Relaxed crystal structures

Cs4Ta2S11 (Pca21), relaxed in r2SCAN+rVV10:
{"group": "Pca2_1", "cell": {"a": 13.858, "b": 7.997, "c": 18.217}, "sites": [["Cs", "4a", 0.0432, 0.1942, 0], ["Cs", "4a", 0.0719, 0.1793, 0.3009], ["Cs", "4a", 0.2066, 0.8134, 0.1505], ["Cs", "4a", 0.2337, 0.6598, 0.8999], ["Ta", "4a", 0.0785, 0.2654, 0.7448], ["Ta", "4a", 0.1271, 0.225, 0.5583], ["S", "4a", 0.0299, 0.4647, 0.6459], ["S", "4a", 0.0414, 0.049, 0.6506], ["S", "4a", 0.0337, 0.7393, 0.005], ["S", "4a", 0.0592, 0.7418, 0.3089], ["S", "4a", 0.0706, 0.4149, 0.4589], ["S", "4a", 0.112, 0.564, 0.7311], ["S", "4a", 0.173, 0.0364, 0.8003], ["S", "4a", 0.1928, 0.2683, 0.8486], ["S", "4a", 0.1913, 0.0178, 0.4912], ["S", "4a", 0.2496, 0.2483, 0.6582], ["S", "4a", 0.2389, 0.4203, 0.0733]]}

CsTaBr6 (R-3), relaxed in r2SCAN+rVV10:
{"group": "R-3", "cell": {"a": 9.958, "c": 9.171}, "sites": [["Ta", "3a", 0, 0, 0], ["Cs", "3b", 0, 0, 0.5], ["Br", "18f", 0.0519, 0.227, 0.1591]]}

CsTaI6 (C2/c), relaxed in r2SCAN+rVV10:
{"group": "C2/c", "cell": {"a": 13.572, "b": 7.075, "c": 13.753, "beta": 101.43}, "sites": [["Cs", "4e", 0, 0.0855, 0.25], ["Ta", "4c", 0.25, 0.25, 0], ["I", "8f", 0.074, 0.4038, 0.8946], ["I", "8f", 0.147, 0.0692, 0.5346], ["I", "8f", 0.2124, 0.4121, 0.1712]]}

CsTaF6 (R-3), relaxed in r2SCAN+rVV10:
{"group": "R-3", "cell": {"a": 7.736, "c": 7.942}, "sites": [["Ta", "3a", 0, 0, 0], ["Cs", "3b", 0, 0, 0.5], ["F", "18f", 0.0445, 0.2179, 0.1411]]}

Cs4CuTa3F22 (P-1), relaxed in r2SCAN+rVV10:
{"group": "P-1", "cell": {"a": 9.277, "b": 9.44, "c": 9.058, "alpha": 112.61, "beta": 112.58, "gamma": 111.64}, "sites": [["Cu", "1a", 0, 0, 0], ["Ta", "1g", 0, 0.5, 0.5], ["Ta", "1f", 0.5, 0, 0.5], ["Ta", "1e", 0.5, 0.5, 0], ["Cs", "1h", 0.5, 0.5, 0.5], ["Cs", "1d", 0.5, 0, 0], ["Cs", "1c", 0, 0.5, 0], ["Cs", "1b", 0, 0, 0.5], ["F", "2i", 0.1205, 0.0771, 0.2484], ["F", "2i", 0.2271, 0.1197, 0.0486], ["F", "2i", 0.131, 0.5697, 0.7657], ["F", "2i", 0.2435, 0.6105, 0.5419], ["F", "2i", 0.0517, 0.7449, 0.6134], ["F", "2i", 0.6363, 0.0719, 0.766], ["F", "2i", 0.7439, 0.1144, 0.5428], ["F", "2i", 0.5496, 0.2447, 0.6129], ["F", "2i", 0.636, 0.5676, 0.2639], ["F", "2i", 0.7411, 0.6032, 0.0364], ["F", "2i", 0.5574, 0.7482, 0.1156]]}

Cs6PdTa4Cl4F24 (P-1), relaxed in r2SCAN+rVV10:
{"group": "P-1", "cell": {"a": 7.032, "b": 7.678, "c": 14.925, "alpha": 89.56, "beta": 96.56, "gamma": 89.31}, "sites": [["Pd", "1a", 0, 0, 0], ["Cs", "2i", 0.5426, -0.0012, 0.1593], ["Cs", "2i", 0.035, 0.4995, 0.152], ["Cs", "1f", 0.5, 0, 0.5], ["Cs", "1g", 0, 0.5, 0.5], ["Ta", "2i", 0.0242, -0.0002, 0.33], ["Ta", "2i", 0.5192, 0.4997, 0.3282], ["Cl", "2i", 0.2293, 0.2152, 0.0026], ["Cl", "2i", 0.232, 0.7822, 0.0012], ["F", "2i", 0.2719, 0.0665, 0.3025], ["F", "2i", 0.7767, 0.9349, 0.3577], ["F", "2i", 0.0655, 0.1326, 0.4378], ["F", "2i", 0.9865, 0.8676, 0.2223], ["F", "2i", 0.1393, 0.8034, 0.395], ["F", "2i", 0.9123, 0.1967, 0.2643], ["F", "2i", 0.7656, 0.5673, 0.299], ["F", "2i", 0.2724, 0.4336, 0.3561], ["F", "2i", 0.5637, 0.6308, 0.4364], ["F", "2i", 0.4797, 0.3718, 0.2189], ["F", "2i", 0.6352, 0.3018, 0.3913], ["F", "2i", 0.4045, 0.6974, 0.2643]]}

Cs6PdTa4F28 (P-1), relaxed in r2SCAN+rVV10:
{"group": "P-1", "cell": {"a": 6.527, "b": 7.515, "c": 14.807, "alpha": 90.25, "beta": 95.21, "gamma": 90.29}, "sites": [["Pd", "1a", 0, 0, 0], ["Cs", "2i", 0.5287, -0.0063, 0.129], ["Cs", "2i", 0.0284, 0.4892, 0.1265], ["Cs", "1f", 0.5, 0, 0.5], ["Cs", "1g", 0, 0.5, 0.5], ["Ta", "2i", 0.0183, -0.005, 0.3159], ["Ta", "2i", 0.5169, 0.4963, 0.3148], ["F", "2i", 0.2113, 0.1908, 1.0045], ["F", "2i", 0.793, 0.192, 1.0002], ["F", "2i", 0.2904, 0.0642, 0.2942], ["F", "2i", 0.7462, 0.9281, 0.3384], ["F", "2i", 0.0447, 0.1312, 0.4257], ["F", "2i", 0.9938, 0.8564, 0.2074], ["F", "2i", 0.1304, 0.7985, 0.3845], ["F", "2i", 0.9098, 0.1918, 0.2464], ["F", "2i", 0.7897, 0.5626, 0.2921], ["F", "2i", 0.2444, 0.4287, 0.3361], ["F", "2i", 0.5462, 0.6293, 0.4253], ["F", "2i", 0.4902, 0.3667, 0.2029], ["F", "2i", 0.6269, 0.2964, 0.3808], ["F", "2i", 0.4077, 0.6956, 0.2478]]}

Cs5OsTa4OF29 (P1), relaxed in r2SCAN+rVV10:
{"group": "P1", "cell": {"a": 7.743, "b": 7.927, "c": 12.087, "alpha": 76.76, "beta": 108.38, "gamma": 90.08}, "sites": [["Os", "1a", 0.0231, 0.0135, 0.0019], ["Ta", "1a", 0.2078, 0.199, 0.4003], ["Ta", "1a", 0.3997, 0.4025, 0.8], ["Ta", "1a", 0.5965, 0.6003, 0.2], ["Ta", "1a", 0.8006, 0.7911, 0.5999], ["Cs", "1a", -0.0069, 0.5124, -0.0013], ["Cs", "1a", 0.1976, 0.7004, 0.397], ["Cs", "1a", 0.403, 0.9025, 0.8019], ["Cs", "1a", 0.621, 0.0988, 0.2038], ["Cs", "1a", 0.8045, 0.2889, 0.6033], ["O", "1a", 0.2133, 0.1161, 0.0258], ["F", "1a", 0.8068, 0.8938, 0.9756], ["F", "1a", 0.8746, 0.1936, 0.872], ["F", "1a", 0.1232, 0.8077, 0.1269], ["F", "1a", 0.9308, 0.109, 0.1061], ["F", "1a", 0.0694, 0.8944, 0.8915], ["F", "1a", 0.4131, 0.3352, 0.4266], ["F", "1a", 1.0021, 0.0621, 0.3758], ["F", "1a", 0.0718, 0.3833, 0.2696], ["F", "1a", 0.3394, 0.0132, 0.5312], ["F", "1a", 0.1264, 0.3011, 0.5053], ["F", "1a", 0.2884, 0.098, 0.2945], ["F", "1a", 0.6058, 0.5376, 0.8264], ["F", "1a", 0.1932, 0.2664, 0.7754], ["F", "1a", 0.2683, 0.5863, 0.6676], ["F", "1a", 0.5275, 0.2177, 0.9332], ["F", "1a", 0.3163, 0.5071, 0.9032], ["F", "1a", 0.4819, 0.2951, 0.6979], ["F", "1a", 0.807, 0.7298, 0.2268], ["F", "1a", 0.3883, 0.4678, 0.1727], ["F", "1a", 0.4697, 0.7897, 0.0695], ["F", "1a", 0.7266, 0.4129, 0.3303], ["F", "1a", 0.5178, 0.707, 0.3038], ["F", "1a", 0.674, 0.4977, 0.0936], ["F", "1a", 0.0114, 0.9206, 0.6282], ["F", "1a", 0.5906, 0.6609, 0.5713], ["F", "1a", 0.6753, 0.9809, 0.4694], ["F", "1a", 0.928, 0.6024, 0.7301], ["F", "1a", 0.7197, 0.8948, 0.7041], ["F", "1a", 0.8783, 0.6872, 0.4942]]}

Cs5Ta4ReOF28 (P1), relaxed in r2SCAN+rVV10:
{"group": "P1", "cell": {"a": 7.814, "b": 7.943, "c": 12.039, "alpha": 76.43, "beta": 107.84, "gamma": 88.66}, "sites": [["Re", "1a", 0.0687, 0.0349, 0.0086], ["Ta", "1a", 0.211, 0.1994, 0.4012], ["Ta", "1a", 0.4018, 0.4025, 0.7984], ["Ta", "1a", 0.5927, 0.5979, 0.1992], ["Ta", "1a", 0.7924, 0.7872, 0.5992], ["Cs", "1a", 0.9935, 0.5108, 0.9971], ["Cs", "1a", 0.1901, 0.7031, 0.3911], ["Cs", "1a", 0.3808, 0.9034, 0.7956], ["Cs", "1a", 0.6355, 0.0972, 0.2074], ["Cs", "1a", 0.8072, 0.2819, 0.6083], ["O", "1a", 0.257, 0.1325, 0.0325], ["F", "1a", 0.8758, 0.1803, 0.878], ["F", "1a", 0.0931, 0.8081, 0.1167], ["F", "1a", 0.9324, 0.0979, 0.1044], ["F", "1a", 1.0537, 0.8979, 0.8933], ["F", "1a", 0.4123, 0.3324, 0.4273], ["F", "1a", 0.0084, 0.0659, 0.3786], ["F", "1a", 0.0733, 0.3856, 0.2696], ["F", "1a", 0.3408, 0.0096, 0.5328], ["F", "1a", 0.128, 0.3007, 0.5068], ["F", "1a", 0.2917, 0.097, 0.2956], ["F", "1a", 0.6038, 0.5353, 0.8245], ["F", "1a", 0.1967, 0.2721, 0.7731], ["F", "1a", 0.2707, 0.5903, 0.6653], ["F", "1a", 0.5324, 0.2137, 0.9296], ["F", "1a", 0.3175, 0.5075, 0.9018], ["F", "1a", 0.4815, 0.2963, 0.6939], ["F", "1a", 0.7992, 0.7251, 0.2228], ["F", "1a", 0.3877, 0.4698, 0.1729], ["F", "1a", 0.4681, 0.787, 0.0642], ["F", "1a", 0.7232, 0.4113, 0.3326], ["F", "1a", 0.5106, 0.7121, 0.2988], ["F", "1a", 0.674, 0.4928, 0.0945], ["F", "1a", 0, 0.9132, 0.6297], ["F", "1a", 0.5866, 0.6606, 0.5672], ["F", "1a", 0.6699, 0.9846, 0.4713], ["F", "1a", 0.9227, 0.5935, 0.7275], ["F", "1a", 0.7106, 0.8828, 0.7073], ["F", "1a", 0.8719, 0.6902, 0.4904]]}

Cs6Ta5ReOCl4F30 (P1), relaxed in r2SCAN+rVV10:
{"group": "P1", "cell": {"a": 9.474, "b": 8.197, "c": 12.611, "alpha": 74.81, "beta": 75.98, "gamma": 76.45}, "sites": [["Re", "1a", 0.0555, 0.0113, 0.9904], ["O", "1a", 0.1982, 0.1132, 0.9477], ["Cl", "1a", 0.8483, 0.1833, 0.9293], ["Cl", "1a", 0.1231, 0.7432, 0.0949], ["Cl", "1a", 0.9407, 0.0762, 0.1625], ["Cl", "1a", 0.0606, 0.8727, 0.851], ["Ta", "1a", 0.1685, 0.2079, 0.3342], ["Ta", "1a", 0.33, 0.3481, 0.6734], ["Ta", "1a", 0.4956, 0.5009, 0], ["Ta", "1a", 0.6818, 0.6464, 0.3303], ["Ta", "1a", 0.8303, 0.7897, 0.6642], ["Cs", "1a", -0.0072, 0.4799, -0.0013], ["Cs", "1a", 0.5188, -0.006, -0.0004], ["Cs", "1a", 0.8332, 0.2936, 0.6512], ["Cs", "1a", 0.1732, 0.706, 0.3568], ["Cs", "1a", 0.6224, 0.1666, 0.346], ["Cs", "1a", 0.3709, 0.8397, 0.6523], ["F", "1a", 0.322, 0.3406, 0.2904], ["F", "1a", 1.0117, 0.081, 0.3885], ["F", "1a", 0.0542, 0.3784, 0.2402], ["F", "1a", 0.2892, 1.03, 0.4247], ["F", "1a", 0.0922, 0.3243, 0.455], ["F", "1a", 0.2561, 0.0854, 0.2177], ["F", "1a", 0.5075, 0.441, 0.632], ["F", "1a", 0.1533, 0.2567, 0.7081], ["F", "1a", 0.2398, 0.5572, 0.5862], ["F", "1a", 0.4307, 0.1427, 0.7565], ["F", "1a", 0.2685, 0.45, 0.7998], ["F", "1a", 0.3911, 0.245, 0.5457], ["F", "1a", 0.6794, 0.5813, 0.9596], ["F", "1a", 0.3176, 0.4116, 0.037], ["F", "1a", 0.4151, 0.7036, 0.9022], ["F", "1a", 0.5745, 0.3021, 0.1014], ["F", "1a", 0.4415, 0.6252, 0.1168], ["F", "1a", 0.56, 0.3793, 0.8815], ["F", "1a", 0.8662, 0.7104, 0.3129], ["F", "1a", 0.496, 0.5729, 0.3609], ["F", "1a", 0.6119, 0.857, 0.2327], ["F", "1a", 0.7509, 0.4313, 0.4229], ["F", "1a", 0.6072, 0.7626, 0.4513], ["F", "1a", 0.744, 0.5443, 0.2034], ["F", "1a", -0.0059, 0.9059, 0.6168], ["F", "1a", 0.6689, 0.669, 0.7048], ["F", "1a", 0.7186, -0.0253, 0.5721], ["F", "1a", 0.936, 0.6052, 0.7577], ["F", "1a", 0.747, 0.9087, 0.7827], ["F", "1a", 0.9047, 0.6736, 0.5434]]}

Cs6Ta5ReOCl2F32 (P1), relaxed in r2SCAN+rVV10:
{"group": "P1", "cell": {"a": 9.354, "b": 8.046, "c": 12.396, "alpha": 77.97, "beta": 75.12, "gamma": 76.14}, "sites": [["Re", "1a", 0.0551, 0.0061, 0.9883], ["O", "1a", 0.2109, 0.0874, 0.9399], ["Cl", "1a", 0.8582, 0.1726, 0.914], ["Cl", "1a", 0.0878, 0.7584, 0.1136], ["F", "1a", 0.946, 0.11, 0.122], ["F", "1a", 0.056, 0.8495, 0.8875], ["Ta", "1a", 0.1719, 0.1745, 0.3314], ["Ta", "1a", 0.337, 0.3279, 0.6664], ["Ta", "1a", 0.4893, 0.5082, 0.0026], ["Ta", "1a", 0.6681, 0.6739, 0.3387], ["Ta", "1a", 0.8211, 0.8052, 0.6668], ["Cs", "1a", -0.0083, 0.484, -0.0072], ["Cs", "1a", 0.5183, -0.0015, 0.0063], ["Cs", "1a", 0.8278, 0.3099, 0.6466], ["Cs", "1a", 0.1748, 0.6694, 0.3614], ["Cs", "1a", 0.6782, 0.1752, 0.3249], ["Cs", "1a", 0.3175, 0.8305, 0.6759], ["F", "1a", 0.3441, 0.2796, 0.2903], ["F", "1a", 0.9976, 0.071, 0.3782], ["F", "1a", 0.0662, 0.3625, 0.2433], ["F", "1a", 0.2712, 0.9826, 0.4232], ["F", "1a", 0.1011, 0.2984, 0.4572], ["F", "1a", 0.2467, 0.0481, 0.2076], ["F", "1a", 0.5067, 0.4384, 0.6224], ["F", "1a", 0.165, 0.2213, 0.705], ["F", "1a", 0.2276, 0.53, 0.5893], ["F", "1a", 0.4476, 0.1325, 0.7463], ["F", "1a", 0.268, 0.4369, 0.7982], ["F", "1a", 0.4052, 0.2216, 0.5338], ["F", "1a", 0.6661, 0.6075, 0.962], ["F", "1a", 0.3181, 0.4019, 0.0409], ["F", "1a", 0.392, 0.706, 0.9147], ["F", "1a", 0.5868, 0.3154, 0.0941], ["F", "1a", 0.4228, 0.6297, 0.129], ["F", "1a", 0.5633, 0.3888, 0.8753], ["F", "1a", 0.8328, 0.7834, 0.321], ["F", "1a", 0.5006, 0.5621, 0.3665], ["F", "1a", 0.5728, 0.8744, 0.2503], ["F", "1a", 0.7711, 0.468, 0.4161], ["F", "1a", 0.576, 0.7766, 0.4709], ["F", "1a", 0.7504, 0.5787, 0.2017], ["F", "1a", -0.0017, 0.9036, 0.625], ["F", "1a", 0.6453, 0.7069, 0.7064], ["F", "1a", 0.728, -0.0008, 0.5733], ["F", "1a", 0.9203, 0.611, 0.7559], ["F", "1a", 0.747, 0.9291, 0.7911], ["F", "1a", 0.8934, 0.6781, 0.5428]]}

Cs6Ta5ReOCl4F30 (P1), relaxed in r2SCAN+rVV10:
{"group": "P1", "cell": {"a": 9.499, "b": 8.235, "c": 12.252, "alpha": 81.51, "beta": 77.19, "gamma": 77.97}, "sites": [["Re", "1a", 0.9781, 0.0063, 0.0359], ["O", "1a", 0.9398, 0.1112, 0.148], ["Cl", "1a", 0.1783, 0.0789, 0.9077], ["Cl", "1a", 0.8159, 0.8319, 0.0488], ["Cl", "1a", 0.8459, 0.1701, 0.9101], ["Cl", "1a", 0.1412, 0.766, 0.0761], ["Ta", "1a", 0.162, 0.1829, 0.3383], ["Ta", "1a", 0.3339, 0.3721, 0.6558], ["Ta", "1a", 0.5105, 0.5, -0.0044], ["Ta", "1a", 0.667, 0.6561, 0.3362], ["Ta", "1a", 0.8261, 0.8275, 0.6706], ["Cs", "1a", 0.0131, 0.4641, -0.0101], ["Cs", "1a", 0.4823, 0.0162, 0.0123], ["Cs", "1a", 0.8297, 0.3384, 0.647], ["Cs", "1a", 0.18, 0.6749, 0.3447], ["Cs", "1a", 0.656, 0.1619, 0.3396], ["Cs", "1a", 0.3494, 0.8556, 0.6671], ["F", "1a", 0.3403, 0.2682, 0.2938], ["F", "1a", -0.0158, 0.0966, 0.3853], ["F", "1a", 0.0742, 0.3554, 0.2398], ["F", "1a", 0.2512, 1.0067, 0.4356], ["F", "1a", 0.1, 0.3275, 0.4548], ["F", "1a", 0.2266, 0.04, 0.2204], ["F", "1a", 0.5113, 0.4591, 0.6217], ["F", "1a", 0.1534, 0.2941, 0.6826], ["F", "1a", 0.2494, 0.5708, 0.5732], ["F", "1a", 0.4239, 0.1797, 0.7393], ["F", "1a", 0.27, 0.4859, 0.788], ["F", "1a", 0.3976, 0.2522, 0.5263], ["F", "1a", 0.6986, 0.5615, 0.958], ["F", "1a", 0.3291, 0.4188, 0.0325], ["F", "1a", 0.4381, 0.6918, 0.9022], ["F", "1a", 0.5855, 0.3129, 0.0927], ["F", "1a", 0.4529, 0.6315, 0.1194], ["F", "1a", 0.5614, 0.3728, 0.87], ["F", "1a", 0.8347, 0.7603, 0.3069], ["F", "1a", 0.4977, 0.5525, 0.3724], ["F", "1a", 0.5643, 0.8399, 0.253], ["F", "1a", 0.7639, 0.4726, 0.4236], ["F", "1a", 0.5917, 0.7764, 0.4654], ["F", "1a", 0.7381, 0.5296, 0.211], ["F", "1a", 0.981, 0.9495, 0.657], ["F", "1a", 0.6735, 0.702, 0.6869], ["F", "1a", 0.732, 0.0055, 0.5771], ["F", "1a", 0.9279, 0.6541, 0.761], ["F", "1a", 0.7147, 0.9343, 0.7974], ["F", "1a", 0.9225, 0.7157, 0.5408]]}

Cs6Ta5ReOCl4F30 (P1), relaxed in r2SCAN+rVV10:
{"group": "P1", "cell": {"a": 6.995, "b": 25.105, "c": 5.202, "alpha": 83.03, "beta": 97.97, "gamma": 90.62}, "sites": [["Re", "1a", 0.0129, 0.0006, 0.1314], ["O", "1a", 0.0476, 0.0019, 0.4529], ["Cl", "1a", 0.2266, 0.0604, 0.9516], ["Cl", "1a", 0.7826, 0.0657, 0.9635], ["Cl", "1a", 0.7699, 0.9387, 0.0592], ["Cl", "1a", 0.2115, 0.9352, 0.0315], ["Ta", "1a", 0.51, 0.1906, 0.1882], ["Ta", "1a", 0.0056, 0.3446, 0.0942], ["Ta", "1a", 0.5, 0.5, 0], ["Ta", "1a", 0.9943, 0.6554, 0.9059], ["Ta", "1a", 0.4896, 0.8092, 0.8123], ["Cs", "1a", 0.5186, -0.0003, 0.4985], ["Cs", "1a", 0.0091, 0.1892, 0.6882], ["Cs", "1a", 0.5056, 0.345, 0.5905], ["Cs", "1a", 0, 0.5, 0.5], ["Cs", "1a", 0.4944, 0.6549, 0.4097], ["Cs", "1a", 0.9917, 0.8108, 0.312], ["F", "1a", 0.7673, 0.2055, 0.1146], ["F", "1a", 0.2572, 0.1726, 0.2692], ["F", "1a", 0.5693, 0.2297, 0.4818], ["F", "1a", 0.4612, 0.1564, 0.8806], ["F", "1a", 0.6029, 0.1256, 0.394], ["F", "1a", 0.405, 0.2546, 0.9841], ["F", "1a", 0.2524, 0.3653, 1.0015], ["F", "1a", 0.758, 0.324, 0.1849], ["F", "1a", 0.0524, 0.3857, 0.3813], ["F", "1a", 0.9587, 0.3029, 0.8088], ["F", "1a", 0.1237, 0.2845, 0.3171], ["F", "1a", 0.8868, 0.4048, 0.8729], ["F", "1a", 0.7475, 0.5202, 0.9077], ["F", "1a", 0.2525, 0.4798, 0.0924], ["F", "1a", 0.5494, 0.5406, 0.2887], ["F", "1a", 0.4506, 0.4593, 0.7114], ["F", "1a", 0.6178, 0.4393, 0.2182], ["F", "1a", 0.3822, 0.5607, 0.7819], ["F", "1a", 0.242, 0.6759, 0.8152], ["F", "1a", 0.7476, 0.6346, -0.0014], ["F", "1a", 0.0412, 0.6971, 0.1912], ["F", "1a", 0.9476, 0.6142, 0.6189], ["F", "1a", 0.1132, 0.5952, 0.1272], ["F", "1a", 0.8763, 0.7155, 0.6828], ["F", "1a", 0.7422, 0.8273, 0.7311], ["F", "1a", 0.2322, 0.7942, 0.8855], ["F", "1a", 0.5384, 0.843, 0.1209], ["F", "1a", 0.4297, 0.7704, 0.5177], ["F", "1a", 0.5949, 0.7452, 0.0154], ["F", "1a", 0.3976, 0.8747, 0.611]]}
